Relaxed crystal structures

Pd3AgSe (Pa-3), relaxed in r2SCAN:
{"group": "Pa-3", "cell": {"a": 8.697}, "sites": [["Pd", "24d", 0.0864, 0.2222, 0.8648], ["Ag", "8c", 0.4056, 0.4056, 0.4056], ["Se", "8c", 0.1253, 0.1253, 0.1253]]}

VPd6Ag (Fm-3m), relaxed in r2SCAN:
{"group": "Fm-3m", "cell": {"a": 7.847}, "sites": [["V", "4a", 0, 0, 0], ["Ag", "4b", 0.5, 0.5, 0.5], ["Pd", "24d", 0, 0.25, 0.25]]}

Ag2Pd3Se4 (P21/c), relaxed in r2SCAN:
{"group": "P2_1/c", "cell": {"a": 5.705, "b": 10.553, "c": 6.423, "beta": 114.71}, "sites": [["Pd", "2d", 0.5, 0, 0.5], ["Pd", "4e", 0.2252, 0.1289, 0.9853], ["Ag", "4e", 0.8626, 0.1946, 0.5051], ["Se", "4e", 0.0393, 0.0483, 0.2453], ["Se", "4e", 0.4459, 0.1837, 0.732]]}

Ag2Pd3S4 (P21/c), relaxed in r2SCAN:
{"group": "P2_1/c", "cell": {"a": 5.393, "b": 10.404, "c": 6.315, "beta": 111.57}, "sites": [["Pd", "2d", 0.5, 0, 0.5], ["Pd", "4e", 0.1991, 0.133, 0.9677], ["Ag", "4e", 0.7818, 0.187, 0.3369], ["S", "4e", 0.0617, 0.0365, 0.2404], ["S", "4e", 0.3926, 0.1817, 0.6952]]}

Ag3NiPd6Se8 (P1), relaxed in r2SCAN:
{"group": "P1", "cell": {"a": 5.71, "b": 10.343, "c": 6.387, "alpha": 89.85, "beta": 115.41, "gamma": 89.21}, "sites": [["Pd", "1a", 0.5, 0, 0.5], ["Pd", "1a", 0.529, 0.4936, 0.0192], ["Pd", "1a", 0.2461, 0.1284, 1.0122], ["Pd", "1a", 0.7854, 0.6221, 0.5147], ["Pd", "1a", 0.7692, 0.8757, 0.0118], ["Pd", "1a", 0.2662, 0.3677, 0.503], ["Ni", "1a", 0.9415, 0.1988, 0.5254], ["Ag", "1a", 0.1395, 0.6973, 0.9835], ["Ag", "1a", 0.1426, 0.8057, 0.5061], ["Ag", "1a", 0.8784, 0.3055, 0.0094], ["Se", "1a", 0.0296, 0.0549, 0.2583], ["Se", "1a", 0.9914, 0.5475, 0.261], ["Se", "1a", 0.9628, 0.9621, 0.7531], ["Se", "1a", 0.0626, 0.4405, 0.7536], ["Se", "1a", 0.4524, 0.1738, 0.7477], ["Se", "1a", 0.5682, 0.6788, 0.7711], ["Se", "1a", 0.5553, 0.8143, 0.2655], ["Se", "1a", 0.5186, 0.3023, 0.2749]]}

AgNiPd3Se4 (P21), relaxed in r2SCAN:
{"group": "P2_1", "cell": {"a": 5.619, "b": 10.327, "c": 6.33, "beta": 117.05}, "sites": [["Pd", "2a", 0.4644, 0, 0.2419], ["Pd", "2a", 0.245, 0.127, 0.7635], ["Pd", "2a", 0.3339, 0.401, 0.2529], ["Ni", "2a", 0.9751, 0.2443, 0.2547], ["Ag", "2a", 0.8886, 0.317, 0.7464], ["Se", "2a", -0.009, 0.0759, 0.0086], ["Se", "2a", 0.0591, 0.4451, 0.4731], ["Se", "2a", 0.4243, 0.1828, 0.477], ["Se", "2a", 0.5377, 0.3108, 0.011]]}

NiPd2Ag (P4/mmm), relaxed in r2SCAN:
{"group": "P4/mmm", "cell": {"a": 2.803, "c": 7.379}, "sites": [["Ni", "1a", 0, 0, 0], ["Ag", "1b", 0, 0, 0.5], ["Pd", "2h", 0.5, 0.5, 0.2208]]}

Ni3Pd4Ag (P4/mmm), relaxed in r2SCAN:
{"group": "P4/mmm", "cell": {"a": 2.748, "c": 14.5}, "sites": [["Ni", "1a", 0, 0, 0], ["Ni", "2g", 0, 0, 0.238], ["Ag", "1b", 0, 0, 0.5], ["Pd", "2h", 0.5, 0.5, 0.1198], ["Pd", "2h", 0.5, 0.5, 0.3545]]}

Ni2Pd2PtAg (P4/mmm), relaxed in r2SCAN:
{"group": "P4/mmm", "cell": {"a": 2.753, "c": 11.09}, "sites": [["Pt", "1c", 0.5, 0.5, 0], ["Ni", "2g", 0, 0, 0.157], ["Pd", "2h", 0.5, 0.5, 0.3104], ["Ag", "1b", 0, 0, 0.5]]}

Ni2Pd4Ag (I4/mmm), relaxed in r2SCAN:
{"group": "I4/mmm", "cell": {"a": 2.769, "c": 25.782}, "sites": [["Ag", "2a", 0, 0, 0], ["Ni", "4e", 0, 0, 0.146], ["Pd", "4e", 0, 0, 0.4188], ["Pd", "4e", 0, 0, 0.2892]]}

Ni3Pd5Ag (I4mm), relaxed in PBEsol:
{"group": "I4mm", "cell": {"a": 2.714, "c": 32.939}, "sites": [["Ni", "2a", 0, 0, 0], ["Ni", "2a", 0, 0, 0.1049], ["Ni", "2a", 0, 0, 0.3354], ["Pd", "2a", 0, 0, 0.4479], ["Pd", "2a", 0, 0, 0.5525], ["Pd", "2a", 0, 0, 0.6568], ["Pd", "2a", 0, 0, 0.7837], ["Pd", "2a", 0, 0, 0.8871], ["Ag", "2a", 0, 0, 0.2202]]}

Ni3Pd5Ag (Cmmm), relaxed in r2SCAN:
{"group": "Cmmm", "cell": {"a": 3.893, "b": 32.787, "c": 3.894}, "sites": [["Ni", "2a", 0, 0, 0], ["Ni", "2c", 0.5, 0, 0.5], ["Ni", "4i", 0, 0.2287, 0], ["Ni", "4j", 0, 0.2711, 0.5], ["Pd", "4i", 0, 0.4488, 0], ["Pd", "4j", 0, 0.0513, 0.5], ["Pd", "4j", 0, 0.3861, 0.5], ["Pd", "4i", 0, 0.3234, 0], ["Pd", "4j", 0, 0.1766, 0.5], ["Ag", "4i", 0, 0.114, 0]]}
